Relaxed structures from a DFT study of Cl on O's site in a stack of monoclinic ZrO2(010) between TiN(001) electrodes

They can include metastable forms and reference structures, such as a clean host or a free molecule. Learned potentials proposed many of the starting structures, and made any amorphous part.

A periodic cell (ClN60O111Ti60Zr56, net moment 0.6 μB), relaxed in r2SCAN:
288
Lattice="10.6607 0 0 3.6445 10.1684 0 0.1102 0.0105 29.9772" pbc="T T T"
Ti 9.538 1.464 0.002
N 7.526 1.869 0.049
Ti 5.51 2.346 0.029
N 5.794 4.389 0.039
Ti 3.731 4.827 0.033
N 12.279 5.224 0.015
Ti 10.191 5.688 0.009
Ti 4.408 8.939 0.033
Ti 3.109 0.563 0.058
Ti 7.827 3.969 0.081
Ti 6.114 6.474 0.05
Ti 12.577 7.235 0.071
N 10.549 7.758 0.054
Ti 8.477 8.13 0.083
N 6.412 8.621 0.055
Ti 10.811 9.926 0.087
Ti 0.995 0.974 2.039
N 1.314 3.098 2.041
Ti 9.914 3.514 2.022
Ti 5.139 0.143 2.092
N 3.066 0.569 2.08
N 9.591 1.411 2.066
Ti 7.528 1.841 2.137
N 5.449 2.266 2.099
Ti 3.374 2.704 2.077
N 7.845 3.958 2.089
Ti 5.764 4.378 2.138
N 3.695 4.802 2.095
Ti 12.28 5.214 2.12
N 10.213 5.643 2.084
Ti 8.147 6.081 2.139
N 6.083 6.493 2.115
Ti 4.019 6.91 2.1
N 12.608 7.334 2.105
Ti 10.546 7.754 2.121
N 8.469 8.191 2.126
Ti 6.391 8.609 2.127
N 4.328 9.027 2.084
Ti 12.916 9.469 2.054
N 10.852 9.883 2.129
N 5.125 0.136 4.197
Ti 3.051 0.558 4.174
N 0.988 0.979 4.154
Ti 9.587 1.403 4.175
N 7.511 1.829 4.213
Ti 5.436 2.254 4.202
N 3.371 2.672 4.167
Ti 1.294 3.09 4.169
N 9.895 3.521 4.187
Ti 7.839 3.943 4.2
N 5.761 4.366 4.232
Ti 3.689 4.79 4.192
N 12.275 5.212 4.191
Ti 10.206 5.632 4.202
N 8.142 6.063 4.217
Ti 6.067 6.485 4.223
N 4.003 6.908 4.212
Ti 12.593 7.344 4.196
N 10.524 7.759 4.226
Ti 8.462 8.186 4.214
N 6.387 8.602 4.217
Ti 4.308 9.027 4.192
N 12.911 9.455 4.199
Ti 10.851 9.871 4.217
Ti 5.117 0.141 6.291
N 3.047 0.543 6.287
Ti 0.969 0.961 6.257
N 9.57 1.404 6.291
Ti 7.495 1.81 6.286
N 5.434 2.241 6.332
Ti 3.369 2.655 6.257
N 1.293 3.083 6.267
N 7.822 3.934 6.301
N 3.678 4.775 6.277
Ti 12.266 5.205 6.264
N 10.198 5.633 6.301
Ti 8.128 6.052 6.297
N 6.062 6.482 6.315
Ti 3.974 6.893 6.345
N 12.579 7.331 6.29
N 8.444 8.18 6.324
Ti 6.378 8.588 6.316
N 4.309 9.024 6.291
Ti 12.904 9.472 6.342
N 10.828 9.876 6.315
Ti 9.877 3.516 6.354
Ti 5.765 4.362 6.352
Ti 10.519 7.753 6.352
N 0.966 0.951 8.312
Ti 9.574 1.446 8.337
N 3.359 2.621 8.334
Ti 1.323 3.033 8.333
Ti 3.598 4.693 8.294
N 12.263 5.201 8.345
Ti 12.539 7.288 8.328
Ti 4.364 9.051 8.322
N 5.106 0.134 8.397
Ti 3.052 0.582 8.376
N 7.49 1.811 8.428
Ti 5.406 2.188 8.398
Ti 7.83 3.92 8.36
Ti 10.195 5.616 8.366
N 8.119 6.047 8.389
Ti 6.104 6.487 8.358
N 3.955 6.877 8.433
Ti 8.405 8.194 8.374
Ti 10.766 9.938 8.361
N 9.892 3.524 8.507
N 5.738 4.354 8.512
N 10.485 7.767 8.476
N 6.374 8.584 8.526
N 12.931 9.486 8.489
O 1.16 2.84 10.316
O 2.847 0.454 10.377
O 5.883 6.547 10.48
O 12.523 7.604 10.454
O 4.336 8.819 10.539
O 10.954 9.81 10.459
O 9.367 1.511 10.624
O 7.879 3.682 10.554
O 10.284 5.639 10.553
Zr 3.755 6.799 10.609
O 8.405 8.156 10.604
O 5.591 2.372 10.671
Zr 9.978 3.666 10.731
Zr 6.025 4.436 10.69
Zr 10.389 7.66 10.657
Zr 13.111 9.643 10.683
Cl 3.437 4.3 10.764
Zr 6.529 8.646 11.01
Zr 7.255 1.529 11.319
Zr 1.942 1.644 11.714
O 3.117 6.441 12.509
O 10.968 3.121 12.668
O 12.367 10.034 12.684
O 0.666 0.455 12.752
O 6.137 0.543 12.841
O 5.674 4.806 12.761
O 10.656 7.677 12.77
O 5.728 7.761 12.843
O 6.928 10.081 12.76
O 8.464 5.213 12.903
O 8.069 2.5 13.054
O 2.955 2.577 13.194
Zr 9.795 1.487 13.685
Zr 4.473 6.332 13.829
Zr 4.58 1.279 13.858
Zr 9.571 6.392 13.962
Zr 7.098 4.167 14.091
Zr 10.973 9.342 14.078
Zr 5.689 9.284 14.243
Zr 1.526 3.818 14.267
O 5.142 2.94 14.812
O 9.204 8.192 14.787
O 4.039 8.082 14.852
O 10.436 2.887 15.106
O 2.993 5.223 15.055
O 10.978 5.419 15.097
O 8.801 0.417 15.238
O 3.496 0.36 15.341
O 0.834 0.373 15.431
O 6.134 0.373 15.419
O 5.66 5.363 15.362
O 8.267 5.465 15.425
O 11.956 8.082 15.566
O 7.644 2.984 15.739
O 6.645 8.068 15.702
O 2.321 2.899 15.785
Zr 4.153 3.943 16.307
Zr 13.719 9.165 16.295
Zr 8.404 9.14 16.414
Zr 9.362 3.94 16.47
Zr 7.467 1.241 16.843
Zr 6.739 6.326 16.844
Zr 12.059 6.384 16.763
Zr 2.14 1.174 16.906
O 3.1 7.387 17.402
O 3.978 2.236 17.497
O 8.456 7.401 17.502
O 9.22 2.266 17.597
O 10.619 4.959 17.786
O 2.603 4.929 17.872
O 5.265 4.902 17.859
O 4.348 9.952 17.902
O 9.692 9.989 17.92
O 12.353 9.99 17.94
O 7.947 4.916 18.004
O 7.025 9.979 17.998
O 1.221 2.28 18.302
O 6.575 2.298 18.325
O 5.748 7.346 18.333
O 11.104 7.382 18.27
Zr 3.991 6.272 18.93
Zr 4.842 1.209 19.036
Zr 10.156 1.159 19.033
Zr 9.357 6.29 18.991
Zr 6.61 4.04 19.436
Zr 11.967 4.029 19.382
Zr 5.748 9.077 19.441
Zr 11.078 9.127 19.437
O 10.198 2.938 20.087
O 4.858 2.962 20.094
O 3.976 8.004 20.095
O 9.337 8.016 20.137
O 2.695 5.421 20.434
O 0.894 0.302 20.523
O 3.559 0.296 20.544
O 8.874 0.297 20.547
O 5.356 5.421 20.534
O 8.043 5.419 20.498
O 10.708 5.4 20.465
O 6.222 0.32 20.559
O 2.204 2.927 20.837
O 7.477 2.934 20.921
O 6.676 8.028 20.933
O 11.941 8.021 20.925
Zr 9.245 3.947 21.541
Zr 3.908 4.018 21.546
Zr 13.726 9.019 21.568
Zr 8.407 9.054 21.613
Zr 2.161 1.17 22.028
Zr 6.629 6.284 22.046
Zr 11.924 6.259 22.017
Zr 7.43 1.253 22.139
O 3.864 2.315 22.669
O 9.164 2.272 22.729
O 2.903 7.367 22.745
O 8.319 7.384 22.864
O 10.532 4.813 22.966
O 4.283 9.93 23.006
O 9.565 10.091 23.039
O 2.515 4.837 23.099
O 5.191 4.856 23.084
O 7.818 4.865 23.135
O 1.074 2.282 23.32
O 5.514 7.372 23.34
O 6.923 10.128 23.419
O 10.909 7.29 23.487
O 12.176 10.102 23.505
O 6.49 2.355 23.603
Zr 10.211 1.165 24.171
Zr 9.298 5.973 24.157
Zr 3.88 6.221 24.178
Zr 4.749 1.44 24.288
Zr 12.077 3.822 24.632
Zr 5.612 8.942 24.645
Zr 10.616 9.024 24.559
Zr 6.417 4.21 24.738
O 2.794 2.643 25.47
O 10.278 2.643 25.517
O 4.055 7.802 25.508
O 5.628 0.066 25.62
O 0.915 0.295 25.596
O 10.673 5.008 25.567
O 5.206 5.536 25.64
O 2.407 5.685 25.607
O 5.216 2.883 25.679
O 8.009 5.159 25.726
O 9.656 7.402 25.674
O 6.954 8.144 25.823
O 11.985 8.668 25.966
Zr 11.505 6.649 26.554
Zr 7.886 6.877 27.018
Zr 3.758 2.984 27.325
Zr 4.295 6.759 27.31
Zr 10.107 3.644 27.385
Zr 1.255 0.848 27.612
Zr 5.367 0.162 27.721
O 3.292 0.824 27.703
O 9.838 1.327 27.815
O 1.436 3.009 27.809
Zr 12.847 9.455 27.779
O 3.818 4.866 27.942
O 10.231 5.688 27.892
O 12.896 7.292 27.94
O 4.338 9.011 27.918
O 5.505 2.2 28.031
O 6.172 6.565 27.992
O 10.965 10.038 28.01
O 8.666 8.343 28.055
N 1.137 0.965 29.847
N 10.008 3.556 29.779
N 3.497 2.73 29.89
Ti 1.425 3.217 29.95
N 4.147 6.915 29.909
N 13.015 9.46 29.911
N 5.25 0.166 29.957
N 8.26 6.088 29.95

A periodic cell (N60O112Ti60Zr56, net moment 0.6 μB), relaxed in r2SCAN:
288
Lattice="10.6607 0 0 3.6445 10.1684 0 0.1102 0.0105 29.9772" pbc="T T T"
N 5.222 0.192 0.004
Ti 9.639 1.48 0.035
Ti 5.597 2.393 0.04
Ti 1.397 3.225 0.009
Ti 10.289 5.726 0.046
N 8.242 6.111 0.021
Ti 3.179 0.606 0.095
N 7.614 1.906 0.084
Ti 7.924 4.009 0.118
N 5.887 4.423 0.065
Ti 3.81 4.857 0.068
N 12.371 5.254 0.064
Ti 6.198 6.517 0.073
Ti 12.67 7.278 0.098
N 10.634 7.793 0.083
Ti 8.565 8.153 0.096
N 6.495 8.655 0.081
Ti 4.487 8.979 0.059
Ti 10.902 9.958 0.119
Ti 5.236 0.184 2.13
N 3.162 0.615 2.118
Ti 1.091 1.025 2.081
N 9.69 1.453 2.112
N 5.546 2.312 2.129
Ti 3.465 2.751 2.122
N 1.413 3.142 2.1
Ti 10.02 3.558 2.081
N 7.946 4.001 2.129
N 3.792 4.846 2.132
N 10.315 5.683 2.133
N 6.181 6.537 2.142
N 12.704 7.378 2.147
N 4.426 9.075 2.119
Ti 13.015 9.509 2.079
Ti 7.629 1.883 2.168
Ti 5.862 4.424 2.163
Ti 12.379 5.258 2.151
Ti 8.251 6.125 2.174
Ti 4.113 6.951 2.156
Ti 10.644 7.793 2.165
N 8.567 8.235 2.152
Ti 6.488 8.658 2.153
N 10.95 9.926 2.162
N 5.234 0.189 4.231
Ti 3.155 0.619 4.208
N 1.098 1.037 4.222
Ti 9.7 1.452 4.236
N 7.624 1.879 4.242
Ti 5.549 2.31 4.244
N 3.48 2.732 4.216
Ti 1.403 3.151 4.247
N 10.007 3.572 4.238
Ti 7.945 3.994 4.248
Ti 3.8 4.846 4.233
Ti 6.187 6.536 4.25
N 4.118 6.967 4.243
Ti 4.416 9.101 4.245
Ti 10.973 9.916 4.248
N 5.869 4.423 4.255
N 12.389 5.27 4.261
Ti 10.324 5.688 4.263
N 8.253 6.115 4.256
Ti 12.703 7.4 4.252
N 10.636 7.811 4.274
Ti 8.571 8.241 4.258
N 6.499 8.663 4.255
N 13.024 9.509 4.252
Ti 5.221 0.164 6.314
Ti 7.647 1.844 6.316
N 5.552 2.305 6.33
Ti 3.453 2.719 6.301
N 1.409 3.166 6.344
N 7.939 3.99 6.348
N 3.804 4.854 6.332
Ti 8.261 6.125 6.34
Ti 4.119 6.986 6.327
N 3.163 0.615 6.355
Ti 1.1 1.06 6.356
N 9.702 1.46 6.367
Ti 10.011 3.581 6.39
Ti 5.864 4.456 6.375
Ti 12.413 5.284 6.394
N 10.325 5.697 6.368
N 6.19 6.558 6.35
N 12.714 7.401 6.363
Ti 10.637 7.82 6.397
N 8.564 8.232 6.362
Ti 6.501 8.665 6.363
N 4.435 9.103 6.352
Ti 13.033 9.512 6.42
N 10.955 9.926 6.359
Ti 5.529 2.262 8.277
N 5.23 0.21 8.433
Ti 9.675 1.516 8.442
N 7.598 1.85 8.438
N 3.499 2.73 8.407
Ti 1.458 3.146 8.401
Ti 7.899 3.926 8.385
Ti 3.872 4.824 8.383
Ti 10.239 5.667 8.411
N 8.263 6.087 8.422
Ti 6.195 6.526 8.434
N 4.135 6.985 8.422
Ti 12.809 7.416 8.419
Ti 8.495 8.281 8.418
Ti 4.513 9.109 8.401
Ti 10.882 10.013 8.414
Ti 3.205 0.673 8.499
N 1.107 1.101 8.497
N 5.888 4.383 8.547
N 12.436 5.298 8.502
N 10.618 7.812 8.546
N 9.961 3.598 8.599
N 6.504 8.67 8.562
N 13.058 9.533 8.591
O 3.089 0.589 10.503
O 1.268 3.359 10.491
O 3.917 4.757 10.472
O 6.263 6.534 10.479
O 4.545 9.326 10.487
O 11.065 9.828 10.475
O 7.719 3.484 10.583
O 10.534 5.683 10.556
O 8.458 8.239 10.575
O 9.699 1.507 10.699
Zr 2.039 5.353 10.69
O 12.651 7.483 10.659
Zr 10.371 7.816 10.726
Zr 5.887 4.59 10.825
Zr 13.233 9.503 10.812
Zr 6.446 8.527 11.017
Zr 9.707 3.796 11.056
Zr 1.475 1.458 11.268
Zr 7.266 1.44 11.62
O 5.684 2.662 12.147
O 8.824 5.08 12.453
O 10.782 2.994 12.683
O 5.167 7.707 12.693
O 12.264 10.044 12.692
O 6.017 0.233 12.773
O 0.594 0.309 12.781
O 5.671 5.134 12.84
O 2.457 5.268 12.788
O 10.631 7.562 12.79
O 6.961 9.586 12.774
O 2.654 2.264 12.852
O 8.109 2.417 13.205
Zr 4.323 1.224 13.438
Zr 4.136 6.183 13.755
Zr 9.85 1.324 13.852
Zr 9.402 6.25 13.893
Zr 6.602 3.738 14.039
Zr 1.495 3.81 14.055
Zr 5.491 9.138 14.144
Zr 10.838 9.221 14.12
O 4.875 2.823 14.713
O 9.086 8.081 14.74
O 3.824 7.923 14.826
O 10.779 5.319 15.025
O 10.349 2.81 15.146
O 7.987 5.272 15.145
O 3.354 0.332 15.183
O 8.673 0.285 15.278
O 2.744 5.271 15.281
O 5.319 5.296 15.318
O 0.647 0.263 15.363
O 6.058 0.256 15.415
O 2.25 2.825 15.597
O 6.488 7.981 15.604
O 11.82 7.959 15.586
O 7.375 2.889 15.778
Zr 3.95 3.901 16.33
Zr 13.574 9.03 16.316
Zr 8.247 9.11 16.29
Zr 9.168 3.872 16.357
Zr 6.578 6.246 16.731
Zr 11.936 6.224 16.692
Zr 2.025 1.129 16.779
Zr 7.328 1.123 16.845
O 2.949 7.288 17.434
O 8.314 7.321 17.377
O 3.828 2.18 17.467
O 9.085 2.203 17.545
O 10.471 4.873 17.701
O 5.146 4.83 17.843
O 4.234 9.885 17.849
O 2.493 4.809 17.896
O 7.802 4.868 17.902
O 6.887 9.927 17.903
O 9.548 9.912 17.895
O 12.24 9.901 17.945
O 1.111 2.217 18.227
O 6.457 2.211 18.335
O 5.635 7.281 18.262
O 10.977 7.294 18.256
Zr 3.884 6.209 18.914
Zr 9.233 6.253 18.888
Zr 10.047 1.111 18.968
Zr 4.72 1.15 18.988
Zr 6.507 3.981 19.385
Zr 11.845 3.95 19.352
Zr 5.646 9.022 19.372
Zr 10.956 9.035 19.407
O 4.751 2.911 20.067
O 10.096 2.871 20.054
O 3.891 7.952 20.068
O 9.211 7.956 20.09
O 10.604 5.343 20.424
O 2.597 5.371 20.434
O 7.942 5.364 20.429
O 0.804 0.248 20.484
O 3.457 0.247 20.49
O 6.117 0.254 20.546
O 8.778 0.253 20.531
O 5.269 5.367 20.519
O 2.114 2.878 20.814
O 7.388 2.895 20.898
O 6.587 7.987 20.894
O 11.854 7.975 20.912
Zr 9.16 3.928 21.495
Zr 3.831 3.974 21.524
Zr 13.644 8.987 21.529
Zr 8.321 9.022 21.581
Zr 2.079 1.132 21.982
Zr 6.563 6.247 21.997
Zr 11.856 6.206 21.977
Zr 7.363 1.21 22.089
O 3.789 2.281 22.661
O 9.1 2.251 22.702
O 2.846 7.332 22.721
O 8.266 7.345 22.824
O 10.468 4.781 22.935
O 4.203 9.917 22.986
O 9.504 10.053 23.032
O 2.457 4.807 23.098
O 5.129 4.827 23.075
O 7.767 4.836 23.099
O 1.028 2.253 23.321
O 5.465 7.34 23.326
O 6.863 10.086 23.357
O 10.877 7.26 23.485
O 12.124 10.083 23.489
O 6.434 2.327 23.578
Zr 10.14 1.18 24.148
Zr 9.261 5.957 24.126
Zr 3.826 6.201 24.156
Zr 4.715 1.404 24.259
Zr 10.6 9.012 24.542
Zr 12.041 3.794 24.633
Zr 5.512 8.952 24.576
Zr 6.375 4.207 24.703
O 2.733 2.605 25.515
O 10.238 2.637 25.528
O 4.011 7.788 25.502
O 5.637 0.073 25.631
O 0.852 0.289 25.594
O 10.641 5.003 25.566
O 5.179 5.538 25.631
O 2.389 5.642 25.611
O 5.172 2.873 25.651
O 7.938 5.242 25.68
O 9.638 7.395 25.662
O 6.898 8.294 25.811
O 11.958 8.68 25.986
Zr 11.519 6.647 26.543
Zr 7.84 7.007 26.916
Zr 3.788 3.004 27.324
Zr 4.33 6.76 27.304
Zr 10.175 3.643 27.414
Zr 1.317 0.853 27.572
Zr 5.44 0.195 27.734
O 3.351 0.855 27.752
Zr 12.903 9.457 27.782
O 9.922 1.349 27.861
O 1.497 3.017 27.855
O 10.389 5.662 27.942
O 12.946 7.305 27.939
O 4.402 9.036 27.933
O 5.557 2.237 28.038
O 3.874 4.881 27.972
O 6.213 6.597 27.998
O 11.037 10.09 28.04
O 8.713 8.361 28.055
N 10.098 3.582 29.842
N 1.224 0.995 29.877
N 3.583 2.766 29.935
N 4.226 6.951 29.949
N 13.097 9.49 29.929
